Relaxed structures: amorphous Al54Si41Sc5 oxide

A learned potential made each cell by melting and quenching, and set its density. DFT then relaxed only the atoms.

A cell of the glass (Al16O51Sc2Si12), relaxed in r2SCAN:
81
Lattice="10.206 0 0 0 10.206 0 0 0 10.206" pbc="T T T"
O 0.564 3.974 0.029
O 7.283 4.222 0.143
O 0.333 1.277 0.274
Al 6.556 7.971 0.438
Sc 3.76 6.036 0.476
Si 4.345 2.727 0.645
O 5.446 1.56 0.824
Si 6.903 0.795 0.949
O 5.795 6.513 0.97
Al 1.797 0.938 1.166
O 2.941 2.24 1.182
O 4.698 4.224 1.191
Al 6.403 4.886 1.421
O 3.467 8.025 1.363
O 6.688 9.387 1.538
Al 0.758 4.698 1.606
O 2.149 5.901 1.664
O 9.671 5.835 1.771
O 7.763 1.566 2.037
Al 2.116 7.548 2.374
O 0.406 8.242 2.618
O 1.43 0.483 2.806
O 0.902 3.482 2.757
Si 9.532 6.889 2.941
O 8.011 7.387 2.92
O 6.811 4.639 3.057
Al 7.032 8.758 3.248
Al 8.201 1.484 3.735
Al 1.175 2.139 3.701
Al 10.187 9.861 3.672
O 5.428 8.424 3.844
O 8.278 9.862 3.802
O 2.696 7.681 4.099
O 9.886 1.403 4.217
O 0.04 6.437 4.327
O 4.799 3.538 4.353
Si 6.415 3.914 4.41
O 7.272 2.576 4.689
Si 4.245 7.901 4.783
O 2.399 2.319 4.901
Al 1.196 7.373 5.204
Si 3.887 2.63 5.305
O 0.443 9.041 5.258
O 4.502 6.455 5.448
O 4.754 1.277 5.553
O 6.568 4.924 5.699
O 3.998 8.977 5.97
Si 5.73 6.084 6.465
Si 4.607 0.106 6.641
O 8.898 0.364 6.699
Si 9.944 9.385 6.747
O 3.806 3.378 6.812
O 1.681 6.847 6.753
O 6.479 7.45 6.798
O 9.173 7.998 7.139
O 6.109 10.095 7.281
O 3.61 0.528 7.809
O 0.929 9.657 7.769
Sc 7.69 1.298 7.883
O 6.776 3.089 7.861
Al 5.223 3.748 7.913
O 5.221 5.464 7.888
O 8.515 5.549 8.1
Al 6.476 8.561 8.087
Al 2.693 3.518 8.223
Si 1.767 6.62 8.328
Si 9.024 7.012 8.424
Al 2.031 0.508 8.481
O 1.508 2.257 8.452
O 9.112 2.705 8.669
O 2.349 5.129 8.679
Al 7.973 4.082 8.822
O 0.326 6.933 9.06
O 2.94 7.44 9.116
O 4.156 3.106 9.219
O 7.774 7.84 9.275
O 5.334 8.613 9.48
Si 0.232 2.584 9.577
O 7.456 0.529 9.673
Al 3.633 8.788 9.998
O 2.528 10.123 10.095

A cell of the glass (Al17O51ScSi12), relaxed in r2SCAN:
81
Lattice="10.1929 0 0 0 10.1929 0 0 0 10.1929" pbc="T T T"
Si 6.769 9.442 0.115
O 1.289 3.144 0.171
O 2.84 0.697 0.336
Al 0.824 4.98 0.459
O 4.749 5.752 0.54
O 6.555 7.931 0.454
O 7.277 0.325 1.136
Al 2.555 2.224 1.123
O 3.931 3.243 1.065
O 7.379 5.131 1.119
Al 8.621 1.427 1.297
Al 6.305 6.427 1.264
O 1.162 8.073 1.45
O 2.432 5.295 1.625
Si 4.004 4.717 1.662
O 9.905 5.101 1.786
O 8.494 2.902 2.132
O 9.924 0.624 2.2
Si 8.421 4.513 2.197
O 3.827 7.702 2.157
Al 2.294 6.969 2.306
Al 0.152 9.077 2.533
O 8.784 8.414 2.604
O 2.233 1.828 2.856
O 6.285 6.913 3.033
O 4.749 4.831 3.082
O 4.663 10.004 3.306
Al 4.921 8.195 3.37
Al 0.63 1.287 3.542
Al 3.048 0.388 3.682
O 7.78 4.886 3.677
O 1.433 9.803 3.708
Al 7.806 7.762 3.824
O 1.751 6.786 3.896
Al 6.13 5.144 4.188
O 6.357 8.718 4.536
Al 5.64 0.246 4.864
O 6.723 1.578 5.002
O 8.968 7.404 5.034
O 0.073 1.824 5.075
O 3.897 7.879 5.073
O 3.785 0.842 5.288
Si 2.471 6.925 5.3
O 5.599 3.859 5.575
O 6.077 6.3 5.79
O 3.071 5.566 5.909
Al 5.421 8.007 6.077
Si 6.721 2.694 6.173
Si 9.879 7.092 6.303
O 1.303 7.567 6.269
Al 4.003 4.215 6.425
Si 0.212 1.362 6.604
O 8.083 3.399 6.621
O 5.675 9.67 6.566
O 1.63 0.556 6.716
Si 3.072 1.255 6.702
O 9.899 5.566 6.732
O 3.102 2.829 6.827
O 9.259 0.34 7.122
Si 5.979 5.921 7.435
O 6.078 2.039 7.523
O 9.102 7.937 7.489
Al 8.764 4.669 7.638
O 0.391 2.51 7.749
O 5.209 7.358 7.825
O 4.697 4.974 7.905
Al 5.92 0.411 7.981
O 3.817 0.56 8.006
O 7.337 5.581 8.115
Si 9.106 9.352 8.22
O 7.526 9.678 8.804
Sc 3.72 6.466 9.112
O 9.678 4.351 9.228
Si 0.014 2.807 9.293
O 2.972 8.533 9.359
O 0.033 9.188 9.37
Si 3.621 10.028 9.469
O 1.628 6.324 9.604
O 5.295 9.999 9.645
O 9.245 1.7 9.875
Al 1.261 8.073 9.882

A cell of the glass (Al16O51Sc2Si12), relaxed in r2SCAN:
81
Lattice="10.206 0 0 0 10.206 0 0 0 10.206" pbc="T T T"
Al 7.932 1.289 0.156
O 0.116 4.379 0.28
O 6.745 0.032 0.566
O 3.434 5.027 0.656
O 7.933 5.605 0.738
O 4.114 0.916 0.81
Si 7.245 7.152 0.791
O 5.725 7.161 1.288
O 9.121 0.743 1.421
Si 1.506 8.262 1.434
O 1.526 6.662 1.461
O 1.358 1.592 1.643
Al 9.395 4.824 1.613
O 8.321 7.995 1.593
O 3.011 8.927 1.728
Al 5.568 0.471 1.788
Al 2.748 0.607 1.952
Si 2.716 5.596 1.967
Si 10.118 1.76 2.301
Al 4.49 7.889 2.256
Al 9.114 9.313 2.29
O 9.239 3.145 2.429
O 6.132 1.906 2.515
O 0.568 8.922 2.545
O 3.662 6.536 2.902
O 5.47 9.254 2.89
O 1.966 4.58 2.976
O 9.43 5.392 3.308
O 3.429 0.862 3.487
O 6.675 4.306 3.553
O 8.18 9.622 3.732
O 10.096 1.201 3.83
Si 6.148 2.733 3.859
Al 8.669 3.866 4.102
O 6.881 7.023 4.086
Al 6.671 8.736 4.116
Sc 0.939 5.247 4.448
O 7.579 2.31 4.615
Si 6.563 5.582 4.643
O 4.835 2.615 4.764
Al 8.094 0.638 5.016
Si 3.588 1.506 4.96
O 10.125 3.613 5.113
Al 0.508 1.982 5.276
O 5.117 5.437 5.303
O 2.191 2.159 5.442
O 7.882 4.937 5.511
O 4.563 7.999 5.466
O 6.643 9.857 5.545
O 2.493 6.159 5.729
Si 4.091 6.535 5.966
O 4.02 0.478 6.092
O 9.351 1.062 6.252
O 10.096 6.196 6.405
Al 5.105 9.416 6.406
Si 8.594 5.722 6.842
O 7.43 6.768 7.07
Al 1.501 6.361 7.237
O 4.337 6.318 7.571
Si 9.595 0.945 7.905
O 1.94 7.869 7.929
O 5.639 8.624 7.862
O 0.462 9.974 7.96
O 8.801 4.761 8.184
O 1.68 4.909 8.202
Al 6.053 6.874 8.194
O 10.187 2.349 8.365
O 8.247 0.46 8.742
O 5.466 0.742 8.71
Si 1.659 9.219 8.729
Al 0.269 4.022 8.842
O 2.896 0.038 8.913
O 3.68 2.679 8.997
Sc 3.833 4.63 9.024
O 6.004 5.225 9.013
Al 6.575 9.573 9.055
Si 4.041 1.153 9.299
Al 7.495 4.505 9.537
O 7.123 7.792 9.492
O 7.64 2.92 10.11
O 1.068 8.842 10.201

A cell of the glass (Al15O50ScSi13), relaxed in r2SCAN:
79
Lattice="10.1534 0 0 0 10.1534 0 0 0 10.1534" pbc="T T T"
O 7.563 2.344 0.356
O 2.909 2.413 0.419
O 5.476 0.891 0.526
Si 7.204 4.048 0.505
O 6.929 7.603 0.731
O 3.172 7.612 0.916
O 0.524 3.71 1.016
Si 9.859 5.132 1.032
O 5.664 4.201 1.051
O 7.812 9.932 1.212
Si 6.958 1.123 1.337
Al 3.869 1.312 1.295
O 8.298 4.727 1.443
O 3.142 10.089 1.887
Si 7.429 8.493 1.968
Si 2.709 8.554 2.128
O 0.315 6.032 2.212
O 1.075 8.545 2.327
Si 4.766 4.065 2.399
O 4.439 2.43 2.632
O 3.297 4.766 2.597
O 8.73 7.914 2.712
O 6.994 1.669 2.824
Si 0.099 7.457 2.989
O 6.349 8.773 3.129
O 3.302 7.976 3.49
O 5.685 4.495 3.642
Si 2.477 4.712 4.037
O 9.715 1.779 4.147
Al 7.998 1.694 4.298
Al 3.948 2.067 4.312
O 2.513 3.071 4.361
O 0.834 4.636 4.451
O 0.349 7.222 4.576
Al 0.719 2.819 4.808
Al 6.423 8.942 4.836
O 3.485 0.593 4.874
O 3.14 5.77 5.031
O 7.575 3.204 5.088
Si 6.207 3.998 5.103
Al 3.399 7.499 5.085
O 7.376 0.29 5.305
O 5.051 2.823 5.527
Al 0.381 5.883 5.699
O 4.842 8.515 5.668
O 7.513 7.992 5.84
O 6.214 5.261 6.078
Al 3.722 9.793 6.23
O 2.352 8.581 6.291
O 0.789 2.717 6.524
O 9.032 5.711 6.636
Al 7.39 6.406 6.573
Sc 8.389 9.593 6.913
O 1.422 5.704 7.102
O 0.507 0.172 7.204
Al 4.544 2.503 7.262
O 3.545 3.864 7.446
Si 1.246 8.863 7.528
O 4.118 0.724 7.559
Si 0.243 1.755 7.648
O 9.989 8.037 7.596
O 8.755 1.691 7.729
Si 2.688 5.138 7.991
O 5.962 2.049 8.229
Al 9.348 6.475 8.26
O 7.559 6.96 8.268
O 3.6 6.41 8.376
O 7.104 9.687 8.455
Al 7.556 2.575 8.616
Al 5.465 0.31 8.784
O 2.113 8.855 8.837
O 0.81 2.128 9.091
O 7.438 4.258 9.076
O 4.958 8.722 9.097
O 2.018 4.546 9.342
Al 6.636 8.087 9.256
Al 3.427 7.816 9.398
O 9.817 5.908 9.785
Si 1.607 3.183 10.061

A cell of the glass (Al16O51Sc2Si12), relaxed in r2SCAN:
81
Lattice="10.206 0 0 0 10.206 0 0 0 10.206" pbc="T T T"
O 1.91 2.007 0.12
O 0.121 4.696 0.252
Al 5.426 6.44 0.309
O 9.139 7.326 0.491
O 2.674 9.586 0.461
O 2.82 4.616 0.551
Si 1.572 0.547 0.692
Al 6.148 3.154 0.854
Al 8.892 4.177 1.113
O 5.286 4.888 1.169
Si 6.33 9.209 1.444
O 6.233 7.516 1.459
O 7.947 9.207 1.632
O 4.488 2.674 1.651
Si 3.849 4.175 1.678
O 9.451 2.735 1.882
Al 8.078 7.319 1.891
O 8.459 5.534 2.163
O 1.172 0.818 2.3
O 6.923 2.636 2.424
O 5.5 10.034 2.501
Si 0.311 2.067 2.858
Sc 5.295 1.659 3.229
O 3.434 4.508 3.201
O 1.23 3.261 3.428
O 8.063 7.365 3.714
Al 7.949 2.734 3.935
Al 8.98 5.689 3.859
O 9.52 1.571 4.108
O 0.419 6.262 4.064
O 3.585 2.183 4.21
Si 2.54 3.607 4.307
O 8.49 4.228 4.562
O 6.518 2.273 4.954
Si 8.094 8.313 5.059
O 9.435 9.158 5.087
Si 1.431 6.428 5.283
O 2.329 7.818 5.337
O 2.454 5.112 5.362
O 6.747 9.217 5.356
Al 10.104 0.496 5.466
O 1.726 0.247 5.81
Al 3.247 1.552 5.836
O 2.067 2.901 5.877
O 4.082 9.926 5.87
O 8.172 7.088 6.156
Si 2.594 9.104 6.277
Al 6.125 3.127 6.464
Si 5.559 9.294 6.478
O 0.546 6.471 6.642
O 9.315 1.151 6.803
O 4.359 2.766 6.767
O 6.327 4.846 6.917
Al 2.925 4.084 6.987
O 5.267 7.82 6.968
Si 9.333 6.926 7.27
Al 5.375 6.197 7.545
O 5.836 0.218 7.614
O 7.516 2.925 7.664
O 3.804 5.474 7.753
O 2.632 8.877 7.838
Si 8.747 1.886 8.071
O 9.44 8.208 8.196
O 8.97 5.682 8.315
O 1.889 4.211 8.406
Al 7.433 4.67 8.493
O 9.789 2.658 8.936
O 7.954 0.717 8.992
Si 6.3 0.657 9.116
O 6.328 6.079 9.056
Al 2.789 5.597 9.277
O 1.507 6.873 9.427
Al 2.646 8.292 9.508
Al 1.022 3.322 9.64
O 5.784 2.012 9.726
Al 10.101 6.269 9.73
O 3.917 7.047 9.88
Sc 8.93 9.205 9.869
O 6.064 9.56 10.067
O 7.532 3.992 10.201
O 0.253 10.169 10.185

A cell of the glass (Al17O51ScSi12), relaxed in r2SCAN:
81
Lattice="10.1929 0 0 0 10.1929 0 0 0 10.1929" pbc="T T T"
O 4.395 0.375 0.134
O 2.421 8.774 0.363
O 9.934 8.892 0.35
Si 8.34 9.242 0.382
O 4.835 7.987 0.673
O 6.07 5.689 1.178
Si 10.026 5.269 1.253
Al 5.021 4.162 1.539
O 0.623 3.793 1.581
O 0.839 6.459 1.571
Al 4.214 0.987 1.73
O 2.645 1.842 1.687
O 8.043 9.652 1.935
O 5.358 2.322 2.146
Si 2.104 3.219 2.196
O 3.344 4.295 2.45
O 8.805 5.154 2.421
Al 4.949 8.263 2.436
Al 7.088 5.784 2.584
O 4.785 9.919 2.787
Al 1.735 7.261 2.866
O 7.965 2.136 3.048
O 6.259 4.274 3.089
O 3.543 7.431 3.215
O 6.429 7.37 3.211
Si 6.43 2.667 3.311
Al 8.317 0.336 3.366
Sc 9.674 3.311 3.476
O 0.976 8.624 3.642
O 1.475 3.213 3.74
O 9.921 0.771 3.962
O 1.635 5.861 4.047
O 2.358 0.629 4.401
Al 2.87 4.361 4.431
Si 0.994 10.013 4.452
O 7.269 9.852 4.723
O 6.181 2.24 4.841
Al 6.895 8.079 4.808
Al 3.948 7.081 4.937
O 3.858 3.008 5.036
O 4.235 5.391 5.049
O 9.482 4.734 5.075
Si 0.723 5.547 5.375
O 6.895 4.624 5.524
O 8 6.966 5.495
Al 3.227 1.493 5.612
O 5.34 8.011 5.628
Al 6.268 0.788 5.83
Al 5.271 3.994 5.756
O 1.774 4.5 6.001
Si 8.137 5.449 6.011
O 4.534 0.363 6.115
O 0.327 6.83 6.146
O 2.92 7.96 6.1
O 0.824 9.705 6.128
Al 1.282 8.081 6.791
Al 4.289 8.922 6.767
O 2.099 1.968 6.929
O 9.324 1.278 7.326
Al 0.773 0.872 7.425
O 6.807 1.004 7.419
O 5.152 3.672 7.43
O 8.549 5.188 7.541
Al 1.93 3.671 7.58
Si 8.074 1.373 8.336
O 0.377 3.628 8.289
O 4.214 8.753 8.443
O 3.007 4.649 8.457
O 1.087 7.938 8.462
Si 9.129 4.167 8.684
Si 4.608 4.519 8.698
O 5.378 5.971 8.76
O 8.107 2.923 8.937
O 1.23 0.278 8.958
O 8.107 0.334 9.595
Si 1.071 9.023 9.638
O 9.288 5.106 10.036
Al 6.052 6.893 10.047
Si 3.933 9.099 9.975
O 4.752 3.74 10.112
O 7.452 7.945 10.156
